Relaxed structures: F-43m TiPtGe(110) on I-42d CuInSe2(110)

2 cells of TiPtGe(110) on 1 of CuInSe2(110), with [1-1-2] along [1-11]; the film is strained by −2.2% and −2.5% in the plane and +2.1% along its normal. The learned potential PET-MAD placed the film on the substrate, for up to three pairs of terminations. DFT then relaxed up to 6 Å on each side of the interface, with the rest of the substrate held and the rest of the film rigid, and the same atoms of each slab alone.

The interface (11 Cu, 22 Ge, 11 In, 22 Pt, 22 Se and 22 Ti atoms), relaxed in r2SCAN+rVV10:
110
Lattice="7.1032 0 0 -2.3901 6.689 0 0 0 57.6" pbc="T T F"
Se 2.552 0.927 6.679
Se 4.715 4.078 6.846
Cu 2.667 3.074 7.567
In -1.908 6.515 7.55
Cu 3.309 0.126 8.788
Se 1.193 4.343 8.891
In 5.916 3.265 8.993
Se 5.732 0.689 9.123
Se 2.285 0.762 10.892
In 2.359 3.377 11.015
Cu 4.705 6.684 10.998
Se 4.801 4.273 11.149
Se 5.988 0.937 12.94
In 3.552 0 13.063
Cu -1.195 3.345 13.063
Se 1.099 4.08 13.187
Se 4.65 4.08 14.985
In 0 0 15.109
Cu 2.357 3.345 15.109
Se 2.436 0.937 15.232
Se 1.241 4.282 17.031
Cu 3.552 0 17.155
In -1.195 3.345 17.155
Se 5.845 0.735 17.278
Se 2.294 0.735 19.077
Cu 0 0 19.2
In 2.357 3.345 19.2
Se 4.793 4.282 19.324
Se 5.988 0.937 21.122
In 3.552 0 21.246
Cu -1.195 3.345 21.246
Se 1.099 4.08 21.369
Se 4.564 4.093 23.101
In 0.014 0.007 23.279
Cu 2.291 3.288 23.312
Se 2.466 0.895 23.444
In 5.822 3.433 25.256
Se 1.218 4.184 25.264
Cu 1.224 6.569 25.295
Se 5.873 0.788 25.442
Cu 0.108 0.284 27.345
Se 2.751 0.828 27.341
Se 4.844 4.482 27.475
In 1.171 2.939 27.611
Ti 3.86 2.868 29.327
Ge 6.351 1.074 29.42
Ti -0.859 6.193 29.364
Pt -0.747 3.633 29.464
Pt 3.954 0.346 29.563
Ge 1.708 4.558 29.563
Pt 0.463 0.279 31.568
Ge 2.819 1.119 31.622
Ti 0.408 2.81 31.551
Pt 2.832 3.616 31.601
Ge 5.196 4.45 31.578
Ti 2.783 6.177 31.582
Pt 4.013 0.281 33.726
Ge 6.411 1.096 33.717
Ti 3.991 2.802 33.726
Pt -0.732 3.626 33.708
Ge 1.662 4.44 33.719
Ti -0.763 6.147 33.715
Pt 0.463 0.281 35.855
Ge 2.852 1.1 35.855
Ti 0.434 2.803 35.854
Pt 2.819 3.626 35.855
Ge 5.209 4.444 35.855
Ti 2.791 6.148 35.854
Pt 4.014 0.281 37.998
Ge 6.404 1.1 37.999
Ti 3.986 2.803 37.997
Pt -0.732 3.626 37.998
Ge 1.657 4.444 37.999
Ti -0.761 6.148 37.997
Pt 0.463 0.281 40.141
Ge 2.852 1.1 40.142
Ti 0.434 2.803 40.14
Pt 2.819 3.626 40.141
Ge 5.209 4.444 40.142
Ti 2.791 6.148 40.14
Pt 4.014 0.281 42.284
Ge 6.404 1.1 42.285
Ti 3.986 2.803 42.283
Pt -0.732 3.626 42.284
Ge 1.657 4.444 42.285
Ti -0.761 6.148 42.283
Pt 0.463 0.281 44.427
Ge 2.852 1.1 44.428
Ti 0.434 2.803 44.426
Pt 2.819 3.626 44.427
Ge 5.209 4.444 44.428
Ti 2.791 6.148 44.426
Ti 3.986 2.807 46.546
Ti -0.761 6.151 46.546
Pt 4.011 0.285 46.571
Ge 6.4 1.105 46.556
Pt -0.736 3.63 46.571
Ge 1.653 4.45 46.556
Pt 0.475 0.279 48.672
Ge 2.835 1.119 48.684
Ti 0.442 2.805 48.726
Pt 2.832 3.623 48.672
Ge 5.191 4.464 48.684
Ti 2.799 6.15 48.726
Pt 4.036 0.277 50.727
Pt -0.711 3.622 50.727
Ti 3.972 2.825 50.813
Ti -0.774 6.17 50.813
Ge 6.452 1.076 50.937
Ge 1.706 4.421 50.937

The strained slab of F-43m TiPtGe(110) alone (22 Ge, 22 Pt and 22 Ti atoms), relaxed in r2SCAN+rVV10:
66
Lattice="7.1032 0 0 -2.3901 6.689 0 0 0 35.84" pbc="T T F"
Ge 6.484 1.036 7.046
Ge 1.738 4.38 7.046
Pt 3.999 0.284 7.325
Ti 3.928 2.837 7.268
Pt -0.748 3.629 7.325
Ti -0.819 6.182 7.268
Ti 0.407 2.814 9.329
Ti 2.764 6.159 9.329
Pt 0.46 0.274 9.379
Ge 2.815 1.118 9.367
Pt 2.817 3.619 9.379
Ge 5.171 4.462 9.367
Pt 3.99 0.289 11.496
Ge 6.385 1.104 11.496
Ti 3.968 2.807 11.504
Pt -0.756 3.633 11.496
Ge 1.638 4.449 11.496
Ti -0.779 6.152 11.504
Pt 0.443 0.285 13.633
Ge 2.833 1.104 13.634
Ti 0.414 2.807 13.632
Pt 2.8 3.63 13.633
Ge 5.189 4.448 13.634
Ti 2.771 6.152 13.632
Pt 3.995 0.285 15.776
Ge 6.384 1.104 15.777
Ti 3.966 2.807 15.775
Pt -0.752 3.63 15.776
Ge 1.637 4.448 15.777
Ti -0.781 6.152 15.775
Pt 0.443 0.285 17.919
Ge 2.833 1.104 17.92
Ti 0.414 2.807 17.918
Pt 2.8 3.63 17.919
Ge 5.189 4.448 17.92
Ti 2.771 6.152 17.918
Pt 3.995 0.285 20.062
Ge 6.384 1.104 20.063
Ti 3.966 2.807 20.061
Pt -0.752 3.63 20.062
Ge 1.637 4.448 20.063
Ti -0.781 6.152 20.061
Pt 0.443 0.285 22.206
Ge 2.833 1.104 22.207
Ti 0.414 2.807 22.204
Pt 2.8 3.63 22.206
Ge 5.189 4.448 22.207
Ti 2.771 6.152 22.204
Pt 3.991 0.29 24.349
Ge 6.38 1.109 24.334
Ti 3.966 2.811 24.325
Pt -0.756 3.634 24.349
Ge 1.633 4.454 24.334
Ti -0.781 6.155 24.325
Pt 0.456 0.283 26.45
Pt 2.812 3.627 26.45
Ge 2.815 1.124 26.462
Ti 0.422 2.81 26.505
Ge 5.172 4.468 26.462
Ti 2.779 6.154 26.505
Pt 4.016 0.282 28.505
Pt -0.731 3.626 28.505
Ti 3.953 2.829 28.592
Ti -0.794 6.174 28.592
Ge 6.433 1.08 28.715
Ge 1.686 4.425 28.715
